Relaxed crystal structures

La2Cu9Al8 (R-3m), relaxed in r2SCAN:
{"group": "R-3m", "cell": {"a": 8.896, "c": 12.871}, "sites": [["La", "6c", 0, 0, 0.3435], ["Al", "6c", 0, 0, 0.0978], ["Cu", "9d", 0.5, 0, 0.5], ["Cu", "18f", 0.2863, 0, 0], ["Al", "18h", 0.5041, 0.4959, 0.1532]]}

LaNi5Sb3 (Cmcm), relaxed in r2SCAN:
{"group": "Cmcm", "cell": {"a": 4.03, "b": 12.726, "c": 12.317}, "sites": [["La", "4c", 0, 0.8177, 0.25], ["Ni", "4a", 0, 0, 0], ["Ni", "8f", 0, 0.5406, 0.1451], ["Ni", "8f", 0, 0.1841, 0.0708], ["Sb", "4c", 0, 0.097, 0.25], ["Sb", "8f", 0, 0.3736, 0.0404]]}

LaNi4CuSb3 (Cmcm), relaxed in r2SCAN:
{"group": "Cmcm", "cell": {"a": 4.128, "b": 12.866, "c": 12.096}, "sites": [["La", "4c", 0, 0.8076, 0.25], ["Cu", "4a", 0, 0, 0], ["Ni", "8f", 0, 0.541, 0.1421], ["Ni", "8f", 0, 0.1789, 0.0685], ["Sb", "4c", 0, 0.0892, 0.25], ["Sb", "8f", 0, 0.3679, 0.0436]]}

LaNi4PdSb3 (Cmcm), no spin, relaxed in r2SCAN:
{"group": "Cmcm", "cell": {"a": 4.188, "b": 13.251, "c": 11.823}, "sites": [["La", "4c", 0, 0.7992, 0.25], ["Pd", "4a", 0, 0, 0], ["Ni", "8f", 0, 0.5376, 0.1447], ["Ni", "8f", 0, 0.188, 0.0659], ["Sb", "4c", 0, 0.0912, 0.25], ["Sb", "8f", 0, 0.3697, 0.0422]]}

LaCu5As3 (Cmcm), relaxed in r2SCAN:
{"group": "Cmcm", "cell": {"a": 3.977, "b": 12.62, "c": 11.777}, "sites": [["La", "4c", 0, 0.8281, 0.25], ["Cu", "4a", 0, 0, 0], ["Cu", "8f", 0, 0.5571, 0.1431], ["Cu", "8f", 0, 0.1869, 0.0566], ["As", "4c", 0, 0.1161, 0.25], ["As", "8f", 0, 0.3769, 0.0569]]}

La2Cu9Ga8 (R-3m), relaxed in r2SCAN:
{"group": "R-3m", "cell": {"a": 8.883, "c": 12.833}, "sites": [["La", "6c", 0, 0, 0.3406], ["Ga", "6c", 0, 0, 0.0959], ["Cu", "9d", 0.5, 0, 0.5], ["Cu", "18f", 0.2901, 0, 0], ["Ga", "18h", 0.5028, 0.4972, 0.1533]]}

La2Cu6Al11 (R-3m), relaxed in r2SCAN:
{"group": "R-3m", "cell": {"a": 9.215, "c": 12.652}, "sites": [["La", "6c", 0, 0, 0.3422], ["Al", "6c", 0, 0, 0.0989], ["Al", "9d", 0.5, 0, 0.5], ["Cu", "18f", 0.2828, 0, 0], ["Al", "18h", 0.4992, 0.5008, 0.153]]}

La2Cu9Cd8 (R-3m), relaxed in r2SCAN:
{"group": "R-3m", "cell": {"a": 9.435, "c": 13.187}, "sites": [["La", "6c", 0, 0, 0.3481], ["Cd", "6c", 0, 0, 0.1029], ["Cu", "9d", 0.5, 0, 0.5], ["Cu", "18f", 0.2762, 0, 0], ["Cd", "18h", 0.5044, 0.4956, 0.1412]]}

La2Cu6Zn11 (R-3m), relaxed in r2SCAN:
{"group": "R-3m", "cell": {"a": 8.868, "c": 12.942}, "sites": [["La", "6c", 0, 0, 0.3408], ["Zn", "6c", 0, 0, 0.0959], ["Zn", "9d", 0.5, 0, 0.5], ["Cu", "18f", 0.2871, 0, 0], ["Zn", "18h", 0.5002, 0.4998, 0.1546]]}
